Relaxed structures from a DFT study of an O vacancy near the interface of amorphous Al2O3 on β-Ga2O3(-201)

They can include metastable forms and reference structures, such as a clean host or a free molecule. Learned potentials proposed many of the starting structures, and made any amorphous part.

A reaction's end (Al48Ga60O161), relaxed in r2SCAN:
269
Lattice="10.5862 0 0 0.3246 10.5813 0 0 0 25.3893" pbc="T T T"
Al 0.463 9.935 0.032
Ga 5.972 8.675 0.129
Ga 3.681 6.655 0.219
Ga 7.829 0.137 0.423
Ga 9.879 2.251 0.352
Ga 1.691 4.233 0.447
O 3.38 4.852 0.829
O 5.452 6.936 0.795
O 0.985 2.67 1.093
O 0.397 5.514 1.083
O 7.604 9.071 1.051
O 4.767 9.944 1.117
O 9.592 0.461 1.187
O 3.884 1.905 1.248
O 6.209 4.008 1.168
O 8.388 6.128 1.175
O 6.651 1.419 1.28
O 2.617 7.686 1.295
O 10.488 8.487 1.324
O 1.852 10.425 1.32
O 8.819 3.37 1.43
Ga 6.459 5.874 2.028
Ga 4.343 3.753 2.092
Ga 2.08 1.596 2.236
Ga 8.693 8.017 2.195
Ga 3.218 9.271 2.175
Ga 1.044 7.179 2.25
Ga 5.075 0.781 2.429
Ga 7.273 2.878 2.491
Ga 9.385 4.938 2.485
Ga 10.842 10.105 2.636
O 4.942 5.3 3.133
O 2.765 3.206 3.168
O 7.128 7.35 3.178
O 3.325 0.381 3.312
O 9.892 6.713 3.274
O 5.507 2.513 3.35
O 7.668 4.623 3.361
O 2.075 6.026 3.437
O 4.298 8.181 3.436
O 1.501 8.828 3.407
O 0.631 1.072 3.49
O 9.265 9.432 3.485
O 6.458 10.246 3.537
O 8.324 1.744 3.626
O 10.522 3.924 3.583
Ga 3.79 6.485 3.962
Ga 5.995 8.526 4.036
Ga 1.663 4.351 4.077
Ga 7.794 0.082 4.19
Ga 10.013 2.255 4.156
Ga 9.746 6.896 5.145
Ga 3.217 0.52 5.173
Ga 5.385 2.63 5.213
Ga 7.566 4.745 5.205
Ga 1.411 8.951 5.244
O 4.92 0.938 5.747
O 9.257 5.22 5.735
O 0.843 7.291 5.746
O 3.094 9.423 5.749
O 7.089 3.061 5.755
O 4.224 3.833 5.939
O 1.493 4.492 5.94
O 6.393 5.936 5.918
O 3.666 6.602 5.869
O 5.903 8.702 5.945
O 2.077 1.722 5.964
O 9.877 2.393 6.004
O 8.602 8.07 6.02
O 10.829 10.186 5.958
O 7.692 0.204 6.054
Ga 4.837 5.369 6.95
Ga 7.029 7.416 6.934
Ga 0.526 1.157 6.996
Ga 8.122 2.038 7.04
Ga 2.683 3.257 6.986
Ga 10.295 4.153 6.991
Ga 1.896 6.234 6.96
Ga 4.097 8.342 6.962
Ga 9.321 9.615 6.965
Ga 6.266 10.475 7.05
O 9.337 0.781 8.005
O 6.557 1.471 8.014
O 0.926 2.909 7.999
O 8.739 3.587 8.014
O 3.105 5.023 7.99
O 0.342 5.674 7.999
O 5.282 7.113 7.974
O 2.523 7.778 7.954
O 4.696 9.885 7.989
O 1.55 0.063 8.206
O 3.732 2.19 8.204
O 5.9 4.323 8.198
O 8.079 6.429 8.203
O 10.279 8.534 8.211
Ga 3.236 0.516 8.778
Ga 5.402 2.66 8.804
Ga 7.577 4.762 8.815
Ga 9.772 6.861 8.794
Ga 1.396 8.965 8.785
Ga 7.324 9.398 9.523
Ga 9.192 0.89 9.882
Ga 0.788 3.049 9.869
Ga 2.985 5.161 9.87
Ga 5.2 7.266 9.862
O 0.312 1.355 10.4
O 2.498 3.47 10.401
O 4.683 5.591 10.425
O 6.885 7.738 10.382
O 8.993 9.795 10.378
O 3.119 0.645 10.626
O 8.045 2.129 10.616
O 10.213 4.252 10.622
O 9.664 6.999 10.647
O 3.995 8.441 10.598
O 1.248 9.1 10.628
O 6.198 10.566 10.569
O 5.298 2.784 10.656
O 7.471 4.91 10.666
O 1.822 6.35 10.651
Ga 1.355 0.284 11.633
Ga 6.488 1.498 11.598
Ga 10.049 8.759 11.635
Ga 4.673 9.981 11.581
Ga 3.538 2.414 11.67
Ga 8.662 3.674 11.662
Ga 5.704 4.536 11.714
Ga 0.252 5.781 11.685
Ga 7.876 6.675 11.679
Ga 2.446 7.884 11.662
O 1.985 1.817 12.64
O 10.69 10.297 12.61
O 4.736 1.177 12.699
O 6.936 3.317 12.729
O 4.128 3.967 12.665
O 6.32 6.092 12.685
O 8.536 8.175 12.679
O 2.869 9.615 12.657
O 7.516 0.465 12.833
O 9.715 2.592 12.828
O 1.298 4.689 12.844
O 9.115 5.428 12.759
O 0.679 7.546 12.767
O 5.673 8.923 12.826
O 3.459 6.854 12.94
Ga 9.213 0.915 13.345
Ga 0.822 3.013 13.391
Ga 7.362 9.364 13.387
Ga 2.964 5.161 13.454
Ga 5.155 7.284 13.46
Al 2.793 9.741 14.425
Al 4.67 1.216 14.502
Al 6.887 3.387 14.524
Al 9.135 5.504 14.582
Al 0.557 7.651 14.581
O 4.449 10.161 14.936
O 6.295 1.768 14.994
O 1.295 0.254 15.139
O 8.545 3.881 15.07
O 0.186 5.983 15.105
O 2.162 8.242 15.146
O 9.086 0.993 15.183
O 0.74 2.928 15.22
O 5.666 4.537 15.201
O 7.262 9.5 15.24
O 3.527 2.314 15.346
O 2.88 5.057 15.263
O 8.012 6.683 15.312
O 5.331 7.38 15.307
O 9.988 8.763 15.391
Al 6.431 6.077 15.915
Al 1.86 1.722 16.004
Al 7.306 0.677 16.103
Al 4.064 3.902 16.091
Al 9.64 2.74 16.208
Al 5.564 9.062 16.153
Al 10.5 10.362 16.167
Al 1.356 5.162 16.438
Al 8.459 8.299 16.413
Al 2.34 8.315 16.95
O 5.646 0.133 17.058
O 0.109 1.381 17.122
O 7.972 2.259 17.067
O 10.475 4.183 17.183
O 8.722 10.206 17.228
O 1.507 6.788 17.342
O 6.748 8.085 17.33
O 3.949 9.052 17.253
O 2.644 4.173 17.425
O 6.926 5.251 17.39
O 1.04 9.46 17.449
O 2.607 1.041 17.544
O 5.091 3.516 17.66
O 9.31 7.196 17.699
Al 4.094 0.143 17.912
Al 6.97 3.406 18.084
Al 1.08 0.431 18.282
Al 8.208 5.945 18.355
Al 3.806 4.111 18.719
Al 0.326 7.424 18.683
Al 7.79 0.541 18.808
Al 10.214 4.105 18.916
O 8.46 4.257 18.984
Al 6.624 8.272 19.103
O 6.619 1.915 19.168
O 10.703 5.747 19.555
O 2.1 7.904 19.632
O 4.365 0.438 19.666
O 4.171 5.555 19.663
O 7.479 6.806 19.717
O 4.922 8.335 19.714
O 7.54 9.634 19.702
O 9.134 0.689 19.892
O 0.458 2.873 19.863
O 10.296 8.584 19.922
O 1.161 0.173 19.954
O 3.484 2.935 20.001
Al 3.606 7.17 20.113
Al 5.211 2.06 20.28
Al 1.936 3.063 20.821
Al 1.228 9.103 20.848
Al 4.409 9.708 20.796
Al 10.521 1.274 20.9
Al 9.05 9.604 20.86
O 5.811 3.712 20.979
Al 5.026 5.292 21.341
Al 0.326 5.818 21.303
Al 7.984 6.492 21.389
O 1.663 4.654 21.674
O 9.239 5.236 21.842
O 4.085 6.857 21.803
O 2.91 9.426 21.773
O 8.64 8.029 21.925
O 10.596 10.239 21.922
O 5.391 1.468 21.982
O 1.57 1.82 21.959
O 0.899 7.319 22.007
O 6.407 6.234 22.076
O 5.537 9.311 22.092
O 9.492 2.207 22.245
O 8.139 10.544 22.327
Al 6.154 0.063 22.753
Al 5.604 3.129 22.767
O 4.288 4.406 22.776
Al 5.481 7.635 22.827
Al 8.889 3.735 22.901
Al 9.259 0.64 23.215
Al 2.645 4.753 23.175
O 7.191 3.697 23.499
Al 3.102 9.402 23.561
Al 1.737 1.712 23.682
Al 0.975 7.364 23.738
Al 8.623 8.287 23.673
O 6.916 7.955 23.999
O 3.054 0.523 24.111
O 2.058 3.4 24.158
O 2.187 6.123 24.225
O 9.862 7.037 24.249
O 4.266 8.146 24.197
O 1.524 8.944 24.271
O 0.236 1.021 24.367
O 5.271 2.41 24.417
O 9.747 4.141 24.421
O 9.41 9.722 24.41
O 6.199 10.489 24.512
O 8.256 1.666 24.691
Al 4.489 0.965 25.154
Al 6.82 2.877 25.151
Al 9.581 5.655 25.305

A reaction's end (Al48Ga60H2O161), relaxed in HSE06:
271
Lattice="10.5862 0 0 0.3246 10.5813 0 0 0 25.3893" pbc="T T T"
Al 0.465 9.924 0.005
Ga 5.972 8.683 0.094
Ga 3.68 6.648 0.193
Ga 9.886 2.244 0.323
Ga 7.842 0.146 0.405
Ga 1.699 4.222 0.418
O 5.45 6.934 0.733
O 3.384 4.845 0.791
O 0.998 2.655 1.049
O 0.417 5.499 1.017
O 7.617 9.072 0.983
O 9.605 0.467 1.143
O 6.217 4.018 1.134
O 8.401 6.117 1.12
O 4.766 9.951 1.073
O 6.662 1.44 1.231
O 3.89 1.905 1.213
O 2.614 7.685 1.254
O 10.5 8.484 1.27
O 1.849 10.416 1.292
O 8.817 3.379 1.372
Ga 6.461 5.881 1.972
Ga 4.348 3.762 2.06
Ga 8.703 8.02 2.143
Ga 3.218 9.267 2.132
Ga 2.079 1.594 2.205
Ga 1.05 7.175 2.209
Ga 5.065 0.797 2.389
Ga 9.39 4.926 2.434
Ga 7.279 2.907 2.459
Ga 10.857 10.104 2.598
O 2.775 3.198 3.137
O 4.947 5.311 3.091
O 7.114 7.362 3.07
O 9.937 6.676 3.178
O 3.306 0.374 3.257
O 5.512 2.534 3.296
O 7.686 4.638 3.341
O 2.09 6.01 3.394
O 4.287 8.175 3.37
O 1.474 8.815 3.392
O 9.252 9.469 3.364
O 0.632 1.07 3.463
O 10.543 3.912 3.528
O 6.458 10.256 3.454
O 8.338 1.772 3.564
Ga 3.792 6.49 3.934
Ga 5.993 8.53 3.946
Ga 1.674 4.344 4.05
Ga 7.798 0.103 4.097
Ga 10.018 2.261 4.134
Ga 9.846 6.774 5.049
Ga 3.138 0.515 5.107
Ga 5.377 2.686 5.149
Ga 7.579 4.785 5.199
Ga 1.359 8.926 5.239
O 4.836 1.004 5.626
O 7.071 3.095 5.727
O 9.312 5.137 5.696
O 0.903 7.223 5.712
O 8.661 7.977 5.668
O 3.043 9.429 5.731
O 3.697 6.597 5.838
O 5.827 8.749 5.817
O 7.637 0.273 5.933
O 4.242 3.853 5.948
O 1.518 4.459 5.915
O 2.038 1.69 5.97
O 9.873 2.356 5.978
O 6.467 5.992 5.97
O 10.754 10.105 5.996
Ga 6.196 10.513 6.782
Ga 4.897 5.406 6.934
Ga 7.194 7.582 6.915
Ga 4.12 8.339 6.893
Ga 9.147 9.426 6.921
Ga 0.467 1.083 6.979
Ga 8.098 1.996 6.977
Ga 2.686 3.235 6.955
Ga 10.298 4.106 6.988
Ga 1.926 6.208 6.955
O 6.504 1.415 7.935
O 2.557 7.769 7.942
O 4.752 9.906 7.921
O 9.294 0.778 7.985
O 0.919 2.881 7.987
O 8.73 3.529 8.006
O 3.121 5.014 7.979
O 0.381 5.617 8.007
O 5.262 7.133 7.955
O 1.548 0.049 8.225
O 3.718 2.183 8.209
O 5.898 4.309 8.223
O 8.143 6.372 8.204
O 10.312 8.461 8.204
H 7.322 9.478 8.631
Ga 3.254 0.488 8.74
Ga 1.398 8.937 8.75
Ga 5.406 2.63 8.77
Ga 7.59 4.74 8.779
Ga 9.809 6.81 8.8
H 6.941 10.008 9.063
Ga 9.184 0.91 9.813
Ga 0.794 3.036 9.834
Ga 2.991 5.152 9.837
Ga 5.175 7.273 9.79
O 0.29 1.361 10.402
O 2.484 3.481 10.402
O 4.672 5.611 10.427
O 6.883 7.583 10.396
O 9.165 9.789 10.409
O 3.133 0.638 10.62
O 4.056 8.45 10.65
O 1.311 9.076 10.636
O 8.024 2.062 10.662
O 5.287 2.763 10.652
O 10.223 4.218 10.652
O 7.48 4.843 10.674
O 1.849 6.33 10.691
O 9.692 6.972 10.68
Ga 7.46 9.267 10.681
O 6.197 10.565 10.857
Ga 1.352 0.297 11.606
Ga 8.673 3.606 11.627
Ga 2.509 7.864 11.641
Ga 6.456 1.585 11.743
Ga 3.519 2.427 11.658
Ga 5.678 4.537 11.686
Ga 0.266 5.754 11.687
Ga 7.894 6.541 11.698
Ga 10.186 8.726 11.658
Ga 4.591 10.011 11.71
O 8.365 8.331 12.426
O 1.967 1.824 12.619
O 4.112 3.982 12.649
O 10.736 10.288 12.647
O 6.321 6.047 12.716
O 2.881 9.62 12.685
O 4.686 1.223 12.778
O 6.914 3.289 12.751
O 9.115 5.456 12.792
O 0.647 7.546 12.818
O 7.53 0.443 12.887
O 9.698 2.583 12.853
O 1.284 4.689 12.877
O 5.68 8.903 12.884
O 3.457 6.858 12.976
Ga 9.239 0.893 13.364
Ga 0.812 3.005 13.393
Ga 2.956 5.157 13.462
Ga 5.165 7.251 13.484
Ga 7.329 9.384 13.53
Al 2.787 9.742 14.455
Al 4.648 1.23 14.569
Al 6.882 3.389 14.552
Al 9.141 5.505 14.611
Al 0.561 7.651 14.63
O 6.289 1.766 15.02
O 4.444 10.16 14.963
O 8.541 3.89 15.076
O 0.186 5.984 15.134
O 1.292 0.257 15.155
O 9.086 0.985 15.199
O 0.728 2.914 15.219
O 5.665 4.54 15.223
O 2.158 8.252 15.18
O 2.874 5.051 15.27
O 8.014 6.702 15.306
O 5.343 7.377 15.33
O 7.265 9.495 15.325
O 3.511 2.326 15.394
O 9.968 8.769 15.403
Al 6.444 6.078 15.929
Al 1.839 1.723 16.027
Al 4.057 3.915 16.12
Al 7.304 0.705 16.153
Al 9.642 2.744 16.211
Al 5.548 9.054 16.204
Al 10.499 10.37 16.18
Al 1.365 5.169 16.457
Al 8.458 8.31 16.466
Al 2.329 8.326 16.988
O 5.627 0.138 17.072
O 0.107 1.389 17.127
O 7.971 2.284 17.052
O 10.489 4.179 17.186
O 1.494 6.797 17.346
O 3.941 9.055 17.273
O 8.716 10.222 17.259
O 2.664 4.205 17.444
O 6.945 5.254 17.393
O 6.747 8.082 17.36
O 1.027 9.475 17.452
O 2.591 1.039 17.557
O 5.101 3.531 17.677
O 9.307 7.196 17.713
Al 4.079 0.149 17.926
Al 6.979 3.41 18.093
Al 1.063 0.438 18.295
Al 8.214 5.943 18.373
Al 3.821 4.126 18.739
Al 0.328 7.412 18.7
Al 7.791 0.524 18.847
Al 10.219 4.099 18.916
O 8.468 4.253 18.98
Al 6.627 8.264 19.133
O 6.632 1.909 19.16
O 10.698 5.741 19.554
O 2.109 7.906 19.608
O 4.365 0.448 19.667
O 4.179 5.571 19.666
O 7.482 6.798 19.728
O 4.921 8.343 19.709
O 7.549 9.622 19.719
O 0.466 2.866 19.848
O 9.152 0.677 19.891
O 10.307 8.58 19.919
O 1.169 0.167 19.956
O 3.486 2.94 19.999
Al 3.609 7.181 20.122
Al 5.218 2.067 20.273
Al 1.936 3.062 20.812
Al 1.235 9.099 20.843
Al 4.415 9.715 20.792
Al 10.532 1.265 20.907
Al 9.068 9.593 20.874
O 5.813 3.718 20.955
Al 5.033 5.297 21.337
Al 0.323 5.811 21.303
Al 7.99 6.486 21.4
O 1.665 4.652 21.656
O 9.24 5.225 21.826
O 4.096 6.86 21.798
O 2.919 9.417 21.753
O 1.568 1.819 21.943
O 8.657 8.019 21.916
O 10.607 10.227 21.913
O 5.415 1.472 21.961
O 0.914 7.312 21.985
O 6.409 6.234 22.071
O 5.549 9.318 22.068
O 9.496 2.196 22.222
O 8.152 10.534 22.31
Al 6.169 0.063 22.734
Al 5.613 3.129 22.752
O 4.293 4.4 22.75
Al 5.488 7.646 22.814
Al 8.891 3.717 22.886
Al 9.265 0.637 23.208
Al 2.654 4.754 23.152
O 7.197 3.688 23.476
Al 3.111 9.407 23.544
Al 1.739 1.713 23.665
Al 0.989 7.364 23.718
Al 8.633 8.287 23.664
O 6.923 7.966 23.964
O 3.058 0.529 24.08
O 2.063 3.402 24.126
O 2.213 6.132 24.187
O 9.875 7.029 24.212
O 4.275 8.163 24.165
O 1.534 8.945 24.239
O 0.243 1.019 24.337
O 5.277 2.411 24.391
O 9.758 4.131 24.381
O 9.427 9.718 24.381
O 6.197 10.494 24.479
O 8.267 1.657 24.651
Al 4.496 0.963 25.124
Al 6.827 2.863 25.135
Al 9.596 5.642 25.265

A reaction's end (Al48Ga60H2O161), relaxed in HSE06:
271
Lattice="10.5862 0 0 0.3246 10.5813 0 0 0 25.3893" pbc="T T T"
Al 0.476 9.924 0.013
Ga 5.985 8.675 0.104
Ga 3.695 6.646 0.196
Ga 9.898 2.238 0.328
Ga 7.854 0.135 0.416
Ga 1.71 4.22 0.42
O 3.395 4.841 0.801
O 5.465 6.928 0.751
O 0.422 5.495 1.031
O 7.624 9.065 1.007
O 1.009 2.655 1.059
O 6.232 4 1.144
O 8.408 6.107 1.139
O 4.781 9.938 1.099
O 9.616 0.458 1.156
O 3.902 1.895 1.227
O 6.669 1.415 1.257
O 2.64 7.676 1.28
O 10.508 8.479 1.292
O 1.863 10.411 1.304
O 8.839 3.349 1.408
Ga 6.476 5.873 1.988
Ga 4.362 3.749 2.064
Ga 2.092 1.587 2.211
Ga 1.065 7.167 2.213
Ga 8.71 8.018 2.167
Ga 3.236 9.262 2.155
Ga 5.084 0.778 2.406
Ga 9.407 4.91 2.437
Ga 7.291 2.875 2.471
Ga 10.864 10.099 2.609
O 2.786 3.193 3.146
O 4.961 5.299 3.098
O 7.132 7.353 3.112
O 9.947 6.669 3.192
O 3.323 0.37 3.278
O 5.522 2.52 3.314
O 7.699 4.617 3.34
O 2.103 6.007 3.413
O 4.319 8.172 3.421
O 1.499 8.81 3.39
O 9.265 9.461 3.405
O 0.642 1.065 3.469
O 6.468 10.244 3.508
O 8.337 1.74 3.614
O 10.55 3.904 3.552
Ga 3.812 6.478 3.946
Ga 6.02 8.522 4.012
Ga 10.026 2.247 4.146
Ga 1.687 4.336 4.059
Ga 7.802 0.077 4.17
Ga 3.168 0.514 5.132
Ga 9.865 6.764 5.051
Ga 5.388 2.671 5.169
Ga 7.601 4.731 5.187
Ga 1.415 8.915 5.229
O 4.871 0.983 5.653
O 7.097 3.055 5.724
O 9.313 5.137 5.703
O 0.915 7.231 5.715
O 8.686 7.958 5.706
O 3.094 9.409 5.718
O 1.523 4.464 5.925
O 6.452 5.933 5.922
O 3.717 6.598 5.855
O 5.938 8.726 5.923
O 7.654 0.166 6.035
O 2.057 1.691 5.979
O 9.878 2.348 5.994
O 4.247 3.843 5.954
O 10.812 10.122 5.96
Ga 7.184 7.433 6.846
Ga 4.883 5.395 6.95
Ga 4.132 8.339 6.931
Ga 9.282 9.438 6.873
Ga 6.175 10.57 6.931
Ga 0.485 1.106 6.998
Ga 8.117 2.003 7.019
Ga 2.689 3.241 6.968
Ga 10.307 4.114 7.002
Ga 1.929 6.214 6.97
H 7.938 8.739 7.678
O 6.497 1.52 7.933
O 2.56 7.772 7.947
O 4.657 9.937 7.909
O 9.298 0.75 7.995
O 0.922 2.89 7.997
O 8.74 3.546 8.012
O 3.125 5.024 7.989
O 0.372 5.639 7.999
O 5.32 7.147 7.961
O 1.53 0.052 8.223
O 3.716 2.198 8.219
O 5.903 4.34 8.22
O 8.137 6.365 8.178
O 10.333 8.47 8.183
H 6.905 9.844 8.544
Ga 3.213 0.524 8.779
Ga 5.384 2.682 8.809
Ga 7.594 4.74 8.81
Ga 9.8 6.828 8.8
Ga 1.413 8.94 8.779
Ga 9.174 0.912 9.849
Ga 5.185 7.287 9.826
Ga 0.785 3.052 9.857
Ga 2.984 5.169 9.86
Ga 7.272 9.462 9.99
O 0.284 1.369 10.396
O 2.483 3.489 10.404
O 4.673 5.624 10.421
O 6.877 7.714 10.412
O 9.027 9.808 10.411
O 3.096 0.657 10.635
O 8.021 2.113 10.647
O 10.213 4.249 10.634
O 4.017 8.464 10.629
O 1.26 9.096 10.634
O 5.279 2.81 10.669
O 7.472 4.901 10.673
O 1.828 6.352 10.668
O 9.671 6.996 10.66
O 5.811 0.062 10.801
Ga 1.333 0.305 11.621
Ga 6.459 1.591 11.727
Ga 3.512 2.444 11.687
Ga 8.662 3.665 11.652
Ga 5.681 4.563 11.703
Ga 0.252 5.781 11.689
Ga 7.885 6.651 11.708
Ga 2.459 7.886 11.659
Ga 10.077 8.749 11.665
Ga 4.595 10.015 11.695
O 1.949 1.84 12.626
O 10.695 10.306 12.619
O 4.105 4.009 12.656
O 6.314 6.091 12.694
O 8.508 8.203 12.655
O 2.863 9.636 12.679
O 4.676 1.245 12.776
O 9.695 2.601 12.843
O 6.909 3.318 12.751
O 9.108 5.436 12.772
O 0.672 7.556 12.788
O 7.514 0.475 12.881
O 1.282 4.703 12.864
O 5.664 8.927 12.873
O 3.451 6.873 12.963
Ga 9.218 0.918 13.36
Ga 0.8 3.027 13.399
Ga 7.353 9.375 13.428
Ga 2.946 5.182 13.467
Ga 5.154 7.281 13.478
Al 2.78 9.753 14.45
Al 4.647 1.238 14.564
Al 6.874 3.4 14.552
Al 9.131 5.513 14.595
Al 0.55 7.662 14.602
O 6.283 1.782 15.022
O 4.433 10.173 14.96
O 8.535 3.895 15.076
O 10.764 5.995 15.118
O 1.283 0.264 15.151
O 9.085 1 15.196
O 0.723 2.926 15.224
O 5.655 4.551 15.221
O 2.15 8.257 15.164
O 2.864 5.062 15.273
O 8.008 6.693 15.318
O 5.332 7.384 15.323
O 7.26 9.504 15.269
O 3.505 2.333 15.39
O 9.976 8.774 15.403
Al 6.432 6.088 15.931
Al 1.836 1.729 16.023
Al 7.302 0.691 16.122
Al 4.049 3.922 16.116
Al 9.634 2.747 16.211
Al 5.558 9.066 16.172
Al 10.493 10.372 16.178
Al 8.452 8.308 16.428
Al 1.354 5.176 16.452
Al 2.329 8.328 16.969
O 5.631 0.136 17.063
O 0.106 1.391 17.129
O 7.97 2.278 17.06
O 10.481 4.187 17.186
O 8.713 10.223 17.242
O 1.493 6.802 17.345
O 6.746 8.086 17.34
O 3.94 9.054 17.263
O 2.656 4.209 17.444
O 6.929 5.257 17.395
O 1.028 9.473 17.453
O 2.594 1.04 17.553
O 5.093 3.531 17.674
O 9.303 7.203 17.705
Al 4.081 0.144 17.915
Al 6.972 3.413 18.086
Al 1.069 0.436 18.288
Al 8.208 5.95 18.359
Al 3.814 4.126 18.735
Al 0.32 7.422 18.687
Al 7.789 0.536 18.824
Al 10.212 4.108 18.915
O 8.461 4.262 18.978
Al 6.629 8.272 19.112
O 6.625 1.916 19.161
O 10.696 5.749 19.553
O 2.11 7.909 19.62
O 4.363 0.445 19.663
O 4.176 5.567 19.672
O 7.48 6.806 19.719
O 4.926 8.342 19.71
O 7.546 9.63 19.708
O 9.139 0.682 19.893
O 0.455 2.875 19.856
O 10.307 8.585 19.918
O 1.162 0.175 19.954
O 3.483 2.941 20.001
Al 3.611 7.181 20.12
Al 5.214 2.065 20.272
Al 1.932 3.064 20.812
Al 1.235 9.104 20.837
Al 4.416 9.713 20.789
Al 10.524 1.27 20.901
Al 9.062 9.6 20.861
O 5.809 3.715 20.966
Al 5.032 5.296 21.339
Al 0.324 5.815 21.299
Al 7.99 6.487 21.388
O 1.664 4.654 21.66
O 9.241 5.228 21.832
O 4.098 6.861 21.801
O 2.919 9.422 21.758
O 1.568 1.821 21.946
O 8.656 8.02 21.911
O 10.603 10.232 21.914
O 5.411 1.468 21.966
O 0.912 7.311 21.992
O 6.413 6.233 22.071
O 5.542 9.317 22.078
O 9.494 2.197 22.234
O 8.149 10.527 22.323
Al 6.165 0.061 22.742
Al 5.611 3.127 22.754
O 4.295 4.404 22.763
Al 5.492 7.642 22.814
Al 8.891 3.723 22.89
Al 9.268 0.633 23.208
Al 2.653 4.754 23.153
O 7.197 3.683 23.482
Al 3.118 9.401 23.545
Al 1.744 1.71 23.665
Al 0.991 7.362 23.721
Al 8.636 8.292 23.655
O 6.928 7.965 23.971
O 3.061 0.523 24.091
O 2.065 3.4 24.13
O 2.21 6.127 24.2
O 9.877 7.034 24.222
O 4.279 8.152 24.178
O 0.248 1.017 24.346
O 1.542 8.94 24.252
O 5.28 2.404 24.399
O 9.749 4.132 24.398
O 9.431 9.716 24.392
O 6.197 10.487 24.492
O 8.269 1.655 24.672
Al 4.499 0.959 25.134
Al 6.831 2.859 25.134
Al 9.599 5.649 25.272
